Relaxed structures: amorphous Hf80Y13Al7 oxide

A learned potential made each cell by melting and quenching, and DFT then relaxed it at 0 K.

A cell of the glass, with its volume free (Al2Hf28O65Y4), relaxed in r2SCAN+rVV10:
99
Lattice="10.6737 0 0 0 10.6737 0 0 0 10.6737" pbc="T T T"
O 3.092 6.916 0.079
Hf 6.509 5.111 0.166
O 7.666 1.251 0.387
O 0.336 7.234 0.426
O 5.372 9.506 0.591
O 5.85 7.002 0.771
O 0.398 1.899 0.884
Y 9.62 0.277 1.033
O 10.225 4.63 1.182
O 2.205 9.338 1.469
O 5.214 1.452 1.608
O 7.343 4.154 1.779
Hf 1.135 3.419 1.858
Hf 3.754 0.087 1.985
Hf 6.974 2.182 2.126
Hf 6.162 8.35 2.295
O 7.526 9.897 2.293
O 2.579 1.837 2.367
Hf 8.985 5.53 2.547
O 7.766 7.082 2.766
O 10.268 9.713 2.811
O 8.763 1.49 2.886
O 4.398 9.125 2.908
Hf 1.203 8.546 3.083
O 2.357 4.554 3.169
O 10.551 6.713 3.209
O 5.383 6.576 3.323
O 10.357 3.827 3.424
Al 3.291 2.11 3.924
Hf 8.611 10.186 3.936
O 2.346 7.06 4.004
O 2.308 10.018 3.995
O 4.485 0.79 4.081
O 6.981 2.731 4.193
Hf 3.964 5.585 4.231
Hf 0.933 5.468 4.394
O 8.41 5.144 4.46
O 6.213 8.73 4.546
Hf 9.053 2.746 4.658
O 4.176 3.409 4.71
Hf 7.015 6.671 4.708
Hf 4.224 9.41 4.949
O 10.01 0.914 5.007
O 8.577 8.373 4.987
O 2.114 1.848 5.19
O 7.422 0.509 5.285
O 0.498 8.86 5.407
O 5.626 5.298 5.483
Hf 1.115 0.161 5.633
Hf 5.781 1.771 5.638
O 0.703 3.903 5.68
O 2.684 5.427 5.869
O 4.252 7.542 5.884
O 0.085 6.4 6.125
Al 9.852 7.915 6.071
Hf 2.704 3.436 6.435
O 2.773 9.732 6.537
O 5.159 10.495 6.468
O 9.088 3.192 6.717
Y 7.063 9.454 6.654
O 7.004 7.09 6.794
Y 2.088 7.547 6.863
O 4.008 1.97 7.04
Hf 5.168 6.18 7.204
O 6.563 2.533 7.282
Hf 10.527 4.611 7.373
O 9.048 8.6 7.507
O 0.776 0.556 7.591
O 4.032 4.48 7.913
O 1.495 3.374 7.998
Hf 3.62 0.165 8.102
O 7.927 0.325 8.214
O 9.261 6.024 8.294
O 3.69 6.965 8.365
O 0.833 8.537 8.401
Hf 8.301 2.435 8.46
Hf 10.057 10.061 8.621
O 1.172 5.802 8.679
O 6.261 8.753 8.76
Hf 7.938 7.373 8.921
Y 5.037 2.79 8.995
O 5.33 0.639 9.105
O 6.15 6.233 9.057
O 9.971 3.706 9.181
O 9.76 1.277 9.417
O 2.829 1.491 9.431
O 3.369 9.336 9.454
Hf 0.931 2.162 9.562
O 7.075 3.562 9.627
Hf 2.957 5.269 9.603
Hf 4.764 7.904 9.982
Hf 6.832 10.411 10.017
O 8.542 9.149 10.052
Hf 10.295 5.64 10.161
Hf 1.622 8.507 10.305
O 0.466 10.147 10.334
O 4.62 4.421 10.551
O 1.744 3.984 10.661
O 8.346 6.198 10.669

A cell of the glass, with its volume free (Al3Hf27O66Y5), relaxed in r2SCAN+rVV10:
101
Lattice="10.879 0 0 0 10.879 0 0 0 10.879" pbc="T T T"
O 10.796 5.59 0.003
O 9.986 2.907 0.254
O 4.55 3.831 0.259
O 10.148 8.299 0.299
O 0.448 0.035 0.413
O 2.286 5.126 0.745
O 5.663 5.948 0.761
O 2.449 2.257 0.873
O 3.79 0.142 0.995
Hf 0.915 3.571 0.952
O 5.309 8.985 0.962
O 2.194 9.242 1.088
Y 9.469 1.03 1.152
O 7.335 3.944 1.426
O 5.797 1.594 1.474
O 8.389 6.521 1.686
Hf 3.965 5.131 1.832
Hf 6.35 7.499 1.792
Hf 1.932 0.445 1.887
Hf 5.445 10.574 2.286
O 0.425 1.825 2.414
O 4.119 7.081 2.365
O 7.165 9.353 2.522
O 0.001 4.39 2.609
Hf 8.845 4.65 2.695
Y 10.001 8.116 2.708
Hf 2.583 8.256 2.872
O 9.627 10.52 2.878
O 8.663 2.427 2.971
O 4.902 3.843 2.999
O 0.978 7.081 2.979
Hf 6.536 2.694 3.08
O 2.56 4.816 3.435
O 1.487 9.984 3.438
O 3.024 1.298 3.607
O 4.194 9.628 3.589
O 6.55 0.646 3.718
O 6.243 7.18 3.795
O 9.614 6.227 3.886
Hf 8.147 10.359 4.111
Hf 10.309 1.965 4.201
O 7.538 4.692 4.17
Hf 0.829 5.373 4.327
Y 3.57 3.234 4.721
O 8.713 8.534 4.651
Hf 7.844 6.696 4.921
O 2.66 7.846 4.864
O 5.831 2.617 5.023
O 10.203 3.815 5.019
Hf 2.448 10.847 5.058
O 0.785 1.112 5.305
Y 4.814 8.165 5.295
O 9.059 0.784 5.393
O 1.857 4.128 5.906
O 0.474 6.687 6.026
Al 9.315 4.344 6.433
O 6.613 7.538 6.448
O 3.835 9.907 6.366
O 3.056 1.586 6.494
O 8.8 6.009 6.518
O 1.177 9.71 6.473
Hf 1.926 7.889 6.736
O 4.643 4.145 6.791
Hf 6.2 2.897 6.872
O 3.791 7.008 6.983
Y 10.454 0.302 7.111
O 8.098 3.343 7.094
O 5.885 0.981 7.392
Al 10.223 6.551 7.524
Hf 2.05 3.196 7.742
O 0.311 2.184 7.823
O 10.416 4.756 7.823
Al 4.344 5.558 7.782
Hf 3.938 0.354 7.905
O 7.48 9.679 8.41
O 2.872 4.991 8.541
O 0.761 7.273 8.481
Hf 6.657 7.623 8.451
O 8.998 7.321 8.713
O 8.869 1.459 8.837
O 5.829 5.714 8.791
O 3.367 2.074 8.946
O 5.019 8.5 8.939
O 10.427 9.842 8.911
Hf 9.89 3.219 9.139
Hf 7.009 0.73 9.154
O 2.544 10.15 9.153
O 6.21 2.61 9.506
O 5.048 0.155 9.725
O 1.057 3.695 9.675
O 8.352 4.687 9.817
Hf 1.662 5.883 9.853
Hf 8.776 9.271 9.885
O 2.582 7.648 10.201
Hf 0.986 9.241 10.212
Hf 3.954 9.225 10.435
Hf 6.401 4.401 10.516
O 7.412 7.791 10.529
Hf 9.057 6.394 10.597
Hf 4.256 1.898 10.813
O 7.939 10.802 10.852

A cell of the glass, with its volume free (Al2Hf28O65Y4), relaxed in r2SCAN+rVV10:
99
Lattice="10.6763 0 0 0 10.6763 0 0 0 10.6763" pbc="T T T"
O 3.434 6.654 0.083
O 4.376 2.711 0.186
O 0.276 5.333 0.33
O 2.715 0.279 0.729
O 5.068 9.555 0.765
O 6.847 2.467 0.936
O 8.449 4.788 0.98
O 5.447 5.131 0.996
O 0.573 8.649 1.019
O 8.575 7.666 1.124
Hf 6.913 8.967 1.248
O 1.245 2.431 1.387
Hf 0.678 0.442 1.7
O 9.409 1.101 1.946
O 3.317 4.392 1.927
Hf 1.208 4.408 2.044
Hf 8.46 2.868 2.127
Hf 5.182 3.297 2.061
O 1.693 6.491 2.095
Hf 4.072 6.465 2.053
O 6.123 7.317 2.228
Hf 3.919 10.293 2.295
Hf 7.881 6.146 2.415
O 5.069 1.222 2.581
O 3.543 8.337 2.714
O 10.101 3.784 2.938
O 7.024 4.295 2.95
Hf 0.319 7.852 2.919
O 7.463 9.787 2.955
O 10.564 9.856 3.154
O 2.244 0.248 3.255
O 9.709 6.401 3.397
O 7.761 1.873 3.811
Hf 8.996 0.173 4.044
O 1.735 4.009 4.031
O 3.857 6.152 4.029
O 5.184 3.121 4.106
O 0.022 1.455 4.24
O 5.049 9.755 4.153
O 7.275 6.459 4.423
O 1.503 8.322 4.409
Hf 5.863 1.138 4.505
Hf 6.855 8.612 4.772
O 8.951 8.633 4.759
Hf 10.653 3.335 4.93
Hf 3.623 8.125 4.857
Hf 6.57 4.451 4.969
Hf 1.33 10.488 4.992
O 8.754 4.121 5.348
Hf 2.884 4.951 5.457
O 7.313 10.593 5.524
Y 9.235 6.282 5.684
O 5.368 7.8 5.883
O 10.181 10.472 5.944
O 4.683 0.99 6.034
O 4.814 4.715 6.039
O 0.612 5.042 6.1
O 1.834 1.195 6.339
O 2.874 6.748 6.278
O 2.605 9.329 6.326
O 6.647 2.977 6.432
Al 9.359 9.044 6.567
O 10.484 7.728 6.789
O 7.705 8.339 6.821
O 10.201 2.657 6.91
O 7.17 5.434 6.857
O 2.533 3.612 6.994
Hf 3.546 1.841 7.301
Hf 1.656 7.789 7.434
Hf 8.361 3.396 7.454
Al 5.71 4.377 7.565
Hf 6.255 7.19 7.814
Y 0.262 0.862 8.049
Y 7.066 10.34 8.055
Hf 0.938 4.29 8.16
O 9.414 9.795 8.255
O 9.582 4.842 8.371
O 4.681 3.224 8.473
O 4.946 5.793 8.464
O 5.469 8.83 8.532
O 7.935 1.686 8.557
O 1.584 6.144 8.62
O 2.618 0.882 8.814
O 5.308 0.743 8.859
O 6.978 4.04 8.978
O 2.021 8.629 9.214
O 0.664 2.597 9.25
O 7.502 6.951 9.347
O 10.226 7.424 9.612
Y 3.859 9.814 9.598
Hf 6.245 2.3 9.691
O 2.408 4.126 9.841
Hf 8.988 5.853 10.021
Hf 4.226 4.851 10.064
Hf 9.643 9.231 10.221
O 0.115 0.188 10.397
Hf 2.345 2.17 10.394
O 7.746 9.894 10.351
Hf 1.393 7.016 10.575

A cell of the glass, with its volume free (Al3Hf27O66Y5), relaxed in r2SCAN+rVV10:
101
Lattice="10.8012 0 0 0 10.8012 0 0 0 10.8012" pbc="T T T"
Y 6.011 5.231 0.022
Hf 1.503 7.24 0.309
Hf 1.81 0.597 0.374
O 10.007 3.537 0.441
O 6.009 8.394 0.375
O 9.531 9.369 0.44
O 6.173 0.384 0.476
O 10.272 6.954 0.53
Al 4.828 9.911 0.522
Hf 4.87 2.098 0.607
Hf 8.228 0.13 0.667
O 10.514 0.994 0.74
O 4.137 4.143 0.794
Hf 9.105 5.225 0.851
O 1.708 2.533 1.028
O 1.915 9.456 0.996
O 3.712 0.438 1.125
O 1.748 5.242 1.261
O 3.26 7.276 1.342
O 7.395 4.469 1.562
O 8.03 7.029 1.86
O 8.505 1.354 2.241
O 5.517 6.114 2.169
Hf 9.612 8.302 2.155
Hf 3.509 5.481 2.29
Hf 6.266 8.159 2.332
O 4.506 9.256 2.311
Al 2.661 8.575 2.375
O 7.733 9.619 2.446
Y 10.723 2.522 2.474
O 4.991 2.069 2.608
O 0.898 7.834 2.567
O 9.357 5.003 3.06
Hf 7.328 5.474 3.324
O 10.14 9.958 3.354
Y 3.702 0.303 3.498
O 1.7 1.25 3.744
O 3.688 3.974 3.684
Hf 8.5 0.361 3.985
O 3.298 6.492 4.124
O 6.642 7.305 4.142
O 9.615 7.57 4.109
O 2.521 9.129 4.086
O 0.912 4.452 4.161
Hf 5.279 2.856 4.412
O 6.623 1.096 4.512
O 9.928 1.679 4.544
O 6.745 4.113 4.549
Hf 0.506 8.744 4.505
Hf 10.243 5.723 4.8
Hf 2.603 4.669 5.202
O 4.907 9.5 5.177
O 4.199 1.376 5.344
Hf 0.871 1.326 5.585
O 0.853 7.018 5.558
Hf 3.665 7.933 5.586
O 8.183 9.682 5.648
O 8.354 6.084 5.793
O 0.504 10.158 5.939
Hf 7.249 7.875 5.981
Hf 5.754 0.296 6.176
O 4.331 3.785 6.215
O 1.71 3.154 6.426
O 5.368 7.186 6.557
O 10.406 4.837 6.655
O 3.083 6.029 6.675
O 7.566 1.153 6.902
O 2.502 8.604 7.096
O 2.326 0.717 7.152
O 10.497 1.635 7.357
O 6.393 9.55 7.419
Al 0.086 3.368 7.465
Hf 4.859 5.376 7.566
Hf 3.414 2.335 7.748
O 5.194 1.502 7.78
O 6.726 4.62 7.753
Hf 8.635 5.468 7.819
Y 1.338 6.741 7.829
Hf 8.299 10.376 7.786
O 7.876 7.48 7.937
Hf 1.22 9.993 7.913
O 10.016 9.4 8.056
Y 7.12 2.584 8.47
O 9.214 3.556 8.515
O 10.174 6.46 8.634
O 3.762 4.153 8.756
O 1.007 3.365 9.007
Hf 5.899 8.432 9.118
O 5.197 6.543 9.204
O 0.952 0.519 9.415
O 0.964 8.369 9.422
O 8.548 1.035 9.541
Hf 9.456 8.085 9.566
O 7.746 9.4 9.557
O 4.378 9.565 9.638
O 2.109 5.955 9.694
Hf 10.306 2.083 9.778
O 3.301 1.979 9.905
O 8.081 5.823 10.023
O 6.237 3.074 10.345
Hf 2.36 4.006 10.437

A cell of the glass, with its volume free (Al2Hf28O65Y4), relaxed in r2SCAN+rVV10:
99
Lattice="10.6816 0 0 0 10.6816 0 0 0 10.6816" pbc="T T T"
O 1.807 0.674 0.015
Hf 0.757 5.749 0.108
Hf 8.086 9.222 0.127
O 5.068 10.607 0.225
O 4.134 7.137 0.311
O 1.568 3.882 0.55
Al 4.484 8.958 0.599
O 9.802 10.427 0.558
Al 6.412 0.788 1.021
O 6.572 2.575 0.983
O 9.786 2.284 1.131
O 6.246 8.288 1.139
O 6.942 5.737 1.168
O 4.03 4.755 1.319
O 9.892 5.415 1.279
O 8.888 7.999 1.547
Hf 1.069 2.133 1.661
Y 8.258 3.957 1.694
O 1.476 6.456 1.901
Hf 4.832 2.992 1.998
O 3.417 8.806 2
O 7.514 10.436 2.012
Hf 3.475 6.494 2.287
O 2.975 2.366 2.525
O 1.025 0.286 2.628
O 5.403 1.073 2.565
Hf 7.158 7.164 2.673
Y 9.656 9.997 2.82
Hf 10.287 6.721 2.873
O 0.555 8.528 3.245
O 5.209 6.767 3.345
O 0.575 2.949 3.412
O 5.828 3.846 3.439
O 8.438 5.514 3.363
Hf 2.252 9.568 3.432
O 2.877 5.024 3.803
Hf 6.374 10.62 3.839
O 8.844 7.849 3.965
O 6.564 8.618 4.224
Hf 2.322 3.208 4.281
O 2.816 7.65 4.323
O 4.435 9.967 4.394
O 0.16 5.848 4.619
O 8.377 10.488 4.568
O 8.13 3.042 5.06
Hf 4.772 7.923 5.087
O 3.905 2.299 5.23
Hf 6.078 3.238 5.287
Hf 8.914 5.004 5.309
O 2.111 10.509 5.259
O 6.189 1.162 5.472
Hf 2.08 6.046 5.482
Hf 8.132 8.52 5.74
O 6.937 5.172 5.787
Hf 4.009 0.491 6.146
O 1.874 4.085 6.133
O 4.087 6.182 6.1
Y 8.476 1.183 6.315
O 0.066 1.6 6.32
O 6.331 7.652 6.545
O 9.978 9.227 6.475
O 9.006 6.793 6.593
O 4.148 9.11 6.751
Hf 0.86 10.503 6.828
O 9.962 4.205 6.856
O 7.362 9.942 7.056
O 5.53 3.601 7.214
O 1.496 6.911 7.204
Hf 5.668 5.656 7.354
Hf 0.941 2.954 7.549
O 2.527 0.711 7.597
Hf 10.341 7.623 7.893
Hf 5.768 9.186 8.01
O 5.068 0.589 8.08
O 8.167 2.367 8.115
O 1.288 9.077 8.218
O 4.786 7.206 8.516
Hf 8.937 4.544 8.591
O 10.542 0.554 8.721
O 2.604 2.812 8.743
O 7.271 5.73 8.674
Hf 2.772 7.597 8.835
Y 6.256 2.721 9.206
O 10.526 3.273 9.188
O 10.146 6.025 9.168
O 2.333 5.672 9.348
O 9.52 8.734 9.376
Hf 3.498 0.795 9.528
O 5.119 4.8 9.45
O 6.853 8.306 9.464
O 3.542 9.334 9.638
Hf 9.29 1.689 9.928
Hf 3.289 4.102 10.1
Hf 0.613 9.769 10.087
O 7.524 0.579 10.189
O 8.187 3.595 10.179
Hf 6.005 6.54 10.284
O 1.255 7.796 10.309
O 4.333 2.36 10.559

A cell of the glass, with its volume free (Al3Hf27O66Y5), relaxed in r2SCAN+rVV10:
101
Lattice="10.8371 0 0 0 10.8371 0 0 0 10.8371" pbc="T T T"
Al 3.159 0.728 0.31
O 8.5 3.273 0.3
Hf 6.68 7.778 0.336
O 2.975 2.438 0.409
O 6.499 10.028 0.366
O 1.722 10.596 0.371
O 2.453 5.147 0.469
O 7.755 5.891 0.624
O 5.613 2.333 0.824
Hf 9.658 4.931 0.843
O 2.963 8.194 0.998
Hf 8.916 10.264 0.973
Hf 6.664 4.13 1.06
Hf 1.598 3.451 1.45
O 10.571 9.035 1.513
O 4.042 0.001 1.589
Hf 3.745 6.274 1.577
O 7.864 0.917 1.874
Al 0.819 10.37 1.905
O 10.363 0.68 2.04
O 5.497 7.865 2.021
Hf 5.916 0.694 2.094
O 5.056 4.811 2.077
O 10.573 6.181 2.177
O 10.592 3.725 2.444
O 8.07 9.052 2.463
Hf 3.678 9.134 2.681
O 2.285 4.849 2.831
O 7.799 4.06 2.858
Hf 9.797 7.853 2.964
O 2.062 2.132 3.058
Y 9.112 2.149 3.221
O 1.79 9.738 3.25
O 8.169 6.777 3.355
Y 3.992 3.348 3.491
O 3.503 7.251 3.49
O 5.685 1.947 3.575
O 5.393 9.922 3.568
Hf 6.681 8.268 3.694
Hf 0.521 5.075 3.885
O 10.035 9.354 4.293
Hf 7.647 5.214 4.603
O 0.255 6.997 4.639
O 6.064 6.589 4.689
O 7.91 1.098 5.02
O 10.497 2.046 4.96
O 4.179 4.752 5.019
Hf 1.715 1.529 5.081
O 9.682 4.689 5.218
O 1.389 4.005 5.289
Hf 1.053 9.074 5.292
O 3.661 2.145 5.353
Hf 4.142 6.683 5.443
O 7.406 9.05 5.439
Hf 8.92 10.398 5.627
O 2.569 10.592 5.589
Y 5.838 1.651 5.78
O 6.884 3.784 5.847
O 2.731 8.154 5.923
O 8.328 6.63 5.992
O 0.109 10.685 6.181
Hf 10.529 3.146 6.684
Hf 10.185 6.491 6.694
Y 3.119 3.818 6.777
O 5.117 8.117 6.762
O 0.132 8.281 6.928
O 1.47 2.246 6.977
Hf 3.607 9.658 7.073
O 3.464 5.913 7.164
Hf 7.298 7.932 7.224
O 5.291 10.783 7.242
O 8.693 9.766 7.547
O 5.131 2.932 7.733
O 0.373 4.966 7.674
Hf 6.781 4.196 7.849
O 6.412 6.087 7.768
O 10.045 1.536 7.954
O 8.687 3.631 8.087
Hf 10.634 10.349 8.214
O 8.995 7.109 8.272
O 1.877 10.09 8.263
Y 4.522 6.908 8.723
O 2.988 3.937 9.039
O 7.019 1.284 9.106
O 6.491 8.427 9.124
O 4.001 9.108 9.123
Hf 5.859 10.458 9.261
O 2.248 6.978 9.354
Hf 8.775 2.057 9.487
Hf 1.406 5.163 9.528
O 0.112 8.827 9.592
O 4.252 0.801 9.754
Hf 4.532 2.848 9.755
O 6.094 4.132 9.848
Al 9.72 7.614 9.775
Hf 2.102 8.85 9.982
O 9.552 0.27 10.066
O 10.489 6.136 10.295
O 0.316 3.741 10.694
O 5.058 6.55 10.788
O 8.591 8.388 10.823
